Relaxed crystal structures

SrBiFeTiO6 (Pc), relaxed in r2SCAN:
{"group": "Pc", "cell": {"a": 5.626, "b": 5.571, "c": 7.862, "beta": 89.73}, "sites": [["Bi", "2a", 0.55, -0.0006, 0.092], ["Sr", "2a", -0.0157, 0.5007, 0.0582], ["Fe", "2a", 0.0059, 0.0034, 0.3055], ["Ti", "2a", 0.4655, 0.5033, 0.3136], ["O", "2a", 0.9391, 0.0437, 0.0485], ["O", "2a", 0.4806, 0.4501, 1.044], ["O", "2a", 0.1947, 0.29, 0.3136], ["O", "2a", 0.683, 0.2237, 0.3143], ["O", "2a", 0.7272, 0.7336, 0.2632], ["O", "2a", 0.2453, 0.7669, 0.2689]]}

Sr2Bi2ZnTi3O12 (Cmm2), relaxed in r2SCAN:
{"group": "Cmm2", "cell": {"a": 10.701, "b": 10.743, "c": 4.651}, "sites": [["Bi", "4d", 0.2257, 0, 0.2], ["Sr", "4e", 0, 0.2511, 0.1214], ["Zn", "2a", 0, 0, 0.6264], ["Ti", "2b", 0, 0.5, 0.5917], ["Ti", "4c", 0.25, 0.25, 0.5998], ["O", "2a", 0, 0, 0.0362], ["O", "2b", 0, 0.5, 0.965], ["O", "4c", 0.25, 0.25, 0.9785], ["O", "8f", 0.1303, 0.1273, 0.4844], ["O", "8f", 0.3735, 0.1238, 0.4834]]}

Sr2Bi2ZnTi3O12 (Cm), relaxed in r2SCAN:
{"group": "Cm", "cell": {"a": 10.881, "b": 10.763, "c": 4.581, "beta": 89.06}, "sites": [["Bi", "2a", 0.245, 0, 0.195], ["Bi", "2a", 0.7833, 0, 0.137], ["Sr", "4b", -0.0008, 0.2522, 0.1021], ["Zn", "2a", -0.0036, 0, 0.5785], ["Ti", "2a", 0.4975, 0, 0.5868], ["Ti", "4b", 0.2414, 0.2523, 0.5792], ["O", "2a", 0.9704, 0, -0.0053], ["O", "2a", 0.4839, 0, 0.9678], ["O", "4b", 0.2482, 0.2526, 0.9634], ["O", "4b", 0.1265, 0.1261, 0.4592], ["O", "4b", 0.8594, 0.1271, 0.4531], ["O", "4b", 0.3656, 0.1214, 0.4626], ["O", "4b", 0.6113, 0.1297, 0.5076]]}

Sr2Bi2ZnTi3O12 (Cm), relaxed in r2SCANh:
{"group": "Cm", "cell": {"a": 10.852, "b": 10.736, "c": 4.577, "beta": 89.06}, "sites": [["Bi", "2a", 0.245, 0, 0.195], ["Bi", "2a", 0.7838, 0, 0.1365], ["Sr", "4b", -0.0006, 0.2523, 0.1011], ["Zn", "2a", -0.0036, 0, 0.5775], ["Ti", "2a", 0.4976, 0, 0.5857], ["Ti", "4b", 0.2414, 0.2523, 0.5778], ["O", "2a", 0.9701, 0, -0.0067], ["O", "2a", 0.4838, 0, 0.9651], ["O", "4b", 0.2485, 0.2526, 0.9604], ["O", "4b", 0.1269, 0.126, 0.4576], ["O", "4b", 0.8593, 0.1271, 0.4508], ["O", "4b", 0.3656, 0.1213, 0.461], ["O", "4b", 0.6113, 0.1298, 0.5069]]}

SrBiGaTiO6 (Pm), relaxed in r2SCAN:
{"group": "Pm", "cell": {"a": 5.355, "b": 5.337, "c": 4.549, "beta": 88.37}, "sites": [["Bi", "1a", 0.56, 0, 0.175], ["Sr", "1b", 0.0265, 0.5, 0.1099], ["Ga", "1a", 0.0157, 0, 0.594], ["Ti", "1b", 0.5028, 0.5, 0.5957], ["O", "1a", 0.9617, 0, -0.0044], ["O", "1b", 0.5202, 0.5, 0.9838], ["O", "2c", 0.7563, 0.2467, 0.4733], ["O", "2c", 0.2624, 0.2513, 0.5042]]}

Sr2Bi2ZnTi3O12 (Pc), relaxed in r2SCAN:
{"group": "Pc", "cell": {"a": 7.852, "b": 7.766, "c": 8.404, "beta": 89.33}, "sites": [["Bi", "2a", 0.245, 0.7499, 0.0975], ["Bi", "2a", 0.7805, 0.2247, 0.0869], ["Sr", "2a", 0.2416, 0.2449, 0.0653], ["Sr", "2a", 0.7415, 0.7558, 0.0458], ["Zn", "2a", 0.9911, -0.0083, 0.2951], ["Ti", "2a", 0.4948, 0.4984, 0.3021], ["Ti", "2a", 0.4884, 0.0035, 0.3018], ["Ti", "2a", 0.9834, 0.5091, 0.2997], ["O", "2a", 0.974, 0.0437, 1.0248], ["O", "2a", 0.4805, 0.4889, 1.0111], ["O", "2a", 0.4889, 0.0148, 1.0123], ["O", "2a", 0.9846, 0.4603, 1.0101], ["O", "2a", 0.2458, -0.0224, 0.2547], ["O", "2a", -0.0093, 0.7387, 0.221], ["O", "2a", 0.9693, 0.2624, 0.2805], ["O", "2a", 0.7258, 0.0104, 0.2582], ["O", "2a", 0.4825, 0.748, 0.2421], ["O", "2a", 0.2357, 0.5165, 0.256], ["O", "2a", 0.7343, 0.5048, 0.268], ["O", "2a", 0.4768, 0.2515, 0.2814]]}

Sr2Bi2ZnTi3O12 (P42cm), relaxed in r2SCAN:
{"group": "P4_2cm", "cell": {"a": 7.597, "c": 9.228}, "sites": [["Bi", "4d", 0.2265, 0.2265, 0.1], ["Sr", "4d", 0.2502, 0.2502, 0.5636], ["Zn", "2a", 0, 0, 0.3144], ["Ti", "2b", 0.5, 0.5, 0.298], ["Ti", "4c", 0, 0.5, 0.3023], ["O", "2a", 0, 0, 0.0212], ["O", "2b", 0.5, 0.5, 0.4862], ["O", "4c", 0, 0.5, 0.4933], ["O", "8e", 0.2578, 0.0057, 0.2456], ["O", "8e", 0.4946, 0.2499, 0.2443]]}

SrBiCoTiO6 (P4mm), relaxed in r2SCAN:
{"group": "P4mm", "cell": {"a": 5.385, "c": 8.956}, "sites": [["Bi", "1a", 0, 0, 0.105], ["Sr", "1b", 0.5, 0.5, 0.065], ["Co", "2c", 0.5, 0, 0.302], ["O", "4d", 0.2416, 0.2416, 0.2417], ["O", "2c", 0.5, 0, 0.5005], ["Sr", "1a", 0, 0, 0.5278], ["Bi", "1b", 0.5, 0.5, 0.5753], ["Ti", "2c", 0.5, 0, 0.7803], ["O", "4d", 0.2572, 0.2572, 0.7276], ["O", "2c", 0.5, 0, 0.9734]]}

Sr2Bi2ZnTi3O12 (R3), relaxed in r2SCAN:
{"group": "R3", "cell": {"a": 11.194, "c": 13.774}, "sites": [["Bi", "3a", 0, 0, 0.046], ["Bi", "9b", 0.5142, 0.0131, 0.034], ["Sr", "3a", 0, 0, 0.5178], ["Sr", "9b", 0.5038, 0.0133, 0.5172], ["Zn", "3a", 0, 0, 0.2686], ["Zn", "3a", 0, 0, 0.7654], ["Ti", "9b", 0.5043, 0.0086, 0.2658], ["Ti", "9b", 0.5032, 0.0114, 0.7606], ["O", "9b", 0.2785, 1.0087, 0.0094], ["O", "9b", 0.7753, 0.998, -0.006], ["O", "9b", 0.263, 0.4876, 0.0057], ["O", "9b", 0.7951, 0.5055, -0.0033], ["O", "9b", -0.0094, 0.2221, 0.5088], ["O", "9b", 0.5035, 0.2425, 0.49], ["O", "9b", 0.0125, 0.7301, 0.4892], ["O", "9b", 0.5211, 0.7266, 0.4926]]}

Sr2Bi2ZnTi3O12 (C2), relaxed in r2SCAN:
{"group": "C2", "cell": {"a": 9.613, "b": 5.681, "c": 9.542, "beta": 106.61}, "sites": [["Sr", "4c", 0.1295, 0, 0.374], ["Bi", "4c", 0.1311, 0.5582, 0.8835], ["Zn", "2a", 0, 0.0268, 0], ["Ti", "2b", 0, 0.499, 0.5], ["Ti", "4c", 0.2415, 0.9956, 0.7422], ["O", "4c", 0.0853, 0.9268, 0.8398], ["O", "4c", 0.1126, 0.4726, 0.3571], ["O", "4c", 0.1296, 0.7203, 0.6064], ["O", "4c", 0.1318, 0.2212, 0.6164], ["O", "4c", 0.1552, 0.6899, 0.106], ["O", "4c", 0.1662, 0.2033, 0.128]]}

Sr2Bi2MgTi3O12 (C2), relaxed in r2SCAN:
{"group": "C2", "cell": {"a": 9.612, "b": 5.624, "c": 9.581, "beta": 107.82}, "sites": [["Sr", "4c", 0.127, 0, 0.3751], ["Bi", "4c", 0.1358, 0.5536, 0.8817], ["Mg", "2a", 0, -0.0043, 0], ["Ti", "2b", 0, 0.4996, 0.5], ["Ti", "4c", 0.2466, 0.995, 0.7455], ["O", "4c", 0.0919, 0.9304, 0.8393], ["O", "4c", 0.1061, 0.4781, 0.3525], ["O", "4c", 0.1334, 0.7238, 0.6047], ["O", "4c", 0.1351, 0.2246, 0.6163], ["O", "4c", 0.1479, 0.6987, 0.1028], ["O", "4c", 0.16, 0.2049, 0.1254]]}

Sr2Bi2CuTi3O12 (C2), relaxed in r2SCAN:
{"group": "C2", "cell": {"a": 9.636, "b": 5.636, "c": 9.513, "beta": 106.1}, "sites": [["Sr", "4c", 0.1302, 0, 0.3725], ["Bi", "4c", 0.1299, 0.4441, 0.8844], ["Cu", "2a", 0, 0.9799, 0], ["Ti", "2b", 0, 0.5013, 0.5], ["Ti", "4c", 0.2391, 0.004, 0.7414], ["O", "4c", 0.0826, 0.065, 0.8429], ["O", "4c", 0.1159, 0.5243, 0.3592], ["O", "4c", 0.1265, 0.2758, 0.6088], ["O", "4c", 0.13, 0.7753, 0.6163], ["O", "4c", 0.159, 0.3094, 0.1068], ["O", "4c", 0.1702, 0.8002, 0.1299]]}
